Relaxed structures: P-421m BaS3(001) on Fm-3m MgO(100)

1 cell of BaS3(001) on 5 of MgO(100), with [100] along [01-3]; the film is strained by −3.7% and −3.7% in the plane and +3.1% along its normal. The learned potential PET-MAD placed the film on the substrate, for up to three pairs of terminations. DFT then relaxed up to 6 Å on each side of the interface, with the rest of the substrate held and the rest of the film rigid, and the same atoms of each slab alone.

The interface (10 Ba, 45 Mg, 45 O and 30 S atoms), relaxed in r2SCAN+rVV10:
130
Lattice="2.9591 5.9181 0 -5.9181 2.9591 0 0 0 53.76" pbc="T T F"
O -1.482 1.479 6.565
Mg -2.962 2.959 6.581
Mg -0.003 2.959 6.581
O -4.441 4.438 6.565
O -1.482 4.438 6.565
O 1.477 4.438 6.565
Mg -2.962 5.918 6.581
Mg -0.003 5.918 6.581
Mg 2.956 5.918 6.581
O -1.482 7.397 6.565
Mg -1.482 1.479 8.669
O -2.962 2.958 8.688
O -0.003 2.959 8.688
Mg -4.441 4.439 8.669
Mg -1.482 4.439 8.669
Mg 1.477 4.439 8.669
O -2.962 5.918 8.688
O -0.003 5.918 8.688
O 2.956 5.918 8.688
Mg -1.482 7.397 8.669
O -1.481 1.479 10.781
Mg -2.961 2.959 10.764
Mg -0.002 2.959 10.764
O -4.44 4.438 10.781
O -1.481 4.438 10.781
O 1.478 4.438 10.781
Mg -2.961 5.918 10.764
Mg -0.002 5.918 10.764
Mg 2.957 5.918 10.764
O -1.481 7.397 10.781
O 0 0 12.864
Mg -1.48 1.48 12.864
O -2.959 2.959 12.864
O 0 2.959 12.864
Mg -4.439 4.439 12.864
Mg -1.48 4.439 12.864
Mg 1.48 4.439 12.864
O -2.959 5.918 12.864
O 0 5.918 12.864
Mg -1.48 7.398 12.864
Mg 0 0 14.956
O -1.48 1.48 14.956
Mg -2.959 2.959 14.956
Mg 0 2.959 14.956
O -4.439 4.439 14.956
O -1.48 4.439 14.956
O 1.48 4.439 14.956
Mg -2.959 5.918 14.956
Mg 0 5.918 14.956
O -1.48 7.398 14.956
O 0 0 17.048
Mg -1.48 1.48 17.048
O -2.959 2.959 17.048
O 0 2.959 17.048
Mg -4.439 4.439 17.048
Mg -1.48 4.439 17.048
Mg 1.48 4.439 17.048
O -2.959 5.918 17.048
O 0 5.918 17.048
Mg -1.48 7.398 17.048
Mg 0 0 19.149
O -1.479 1.48 19.146
Mg 0.001 2.959 19.15
O -4.438 4.438 19.149
O -1.48 4.439 19.149
O 1.48 4.438 19.146
Mg 0 5.918 19.149
O -1.479 7.398 19.148
Mg -2.959 2.959 19.151
Mg -2.958 5.918 19.151
O 0.001 2.959 21.246
O 0.006 5.92 21.241
O 2.955 5.916 21.241
Mg -1.48 1.484 21.25
O -2.956 2.956 21.251
Mg -4.433 4.438 21.257
Mg -1.483 4.44 21.257
Mg 1.482 4.434 21.25
O -2.961 5.921 21.251
Mg -1.479 7.398 21.257
Mg -5.911 2.955 23.312
Mg 0.001 2.959 23.333
O -1.464 4.447 23.35
Mg -0.005 5.922 23.312
O -1.475 1.469 23.388
Mg -2.962 2.968 23.373
O -4.452 4.431 23.352
O 1.477 4.449 23.388
Mg -2.954 5.909 23.374
O -1.478 7.398 23.369
S -2.359 2.815 26.091
S -3.52 6.061 26.096
S -2.939 4.436 27.278
Ba 0.019 2.957 28.041
Ba -1.459 7.396 27.98
S 1.5 5.917 28.906
S 0.191 0.536 30.02
S -0.15 5.38 30.021
S -2.394 2.794 30.318
S -3.484 6.08 30.317
S -2.939 4.438 31.448
Ba 0.021 2.956 32.326
Ba -1.46 7.397 32.325
S 1.5 5.919 33.228
S 0.175 0.535 34.359
S -0.133 5.383 34.359
S -2.403 2.804 34.585
S -3.473 6.07 34.587
S -2.937 4.437 35.717
Ba 0.021 2.956 36.621
Ba -1.46 7.397 36.62
S 1.5 5.919 37.523
S 0.175 0.535 38.654
S -0.133 5.383 38.654
S -2.403 2.804 38.88
S -3.473 6.07 38.882
S -2.937 4.437 40.012
Ba 0.021 2.956 40.916
Ba -1.46 7.397 40.914
S 1.498 5.918 41.823
S 0.183 0.548 42.947
S -0.145 5.367 42.947
S -2.39 2.793 43.212
S -3.488 6.077 43.207
S -2.939 4.437 44.321
Ba 0.02 2.959 45.236
Ba -1.461 7.397 45.233
S 1.498 5.92 46.015
S 0.155 0.538 47.187
S -0.115 5.384 47.191

The strained slab of P-421m BaS3(001) alone (10 Ba and 30 S atoms), relaxed in r2SCAN+rVV10:
40
Lattice="2.9591 5.9181 0 -5.9181 2.9591 0 0 0 34.56" pbc="T T F"
S -2.397 2.817 6.735
S -3.477 6.061 6.736
S -2.938 4.439 7.907
Ba 0.022 2.96 8.66
Ba -1.457 7.398 8.66
S 1.501 5.919 9.576
S 0.189 0.55 10.686
S -0.145 5.37 10.688
S -2.39 2.799 10.979
S -3.484 6.079 10.978
S -2.938 4.439 12.109
Ba 0.022 2.959 12.987
Ba -1.458 7.399 12.986
S 1.502 5.922 13.889
S 0.177 0.538 15.02
S -0.131 5.386 15.021
S -2.401 2.807 15.246
S -3.471 6.072 15.248
S -2.935 4.439 16.378
Ba 0.022 2.959 17.282
Ba -1.458 7.399 17.28
S 1.502 5.922 18.184
S 0.177 0.538 19.315
S -0.131 5.386 19.315
S -2.401 2.807 19.541
S -3.471 6.072 19.543
S -2.935 4.439 20.673
Ba 0.022 2.959 21.577
Ba -1.458 7.399 21.576
S 1.5 5.92 22.484
S 0.185 0.55 23.608
S -0.143 5.37 23.607
S -2.389 2.796 23.873
S -3.486 6.079 23.868
S -2.937 4.44 24.982
Ba 0.022 2.962 25.897
Ba -1.459 7.4 25.894
S 1.5 5.922 26.676
S 0.157 0.541 27.848
S -0.113 5.386 27.852
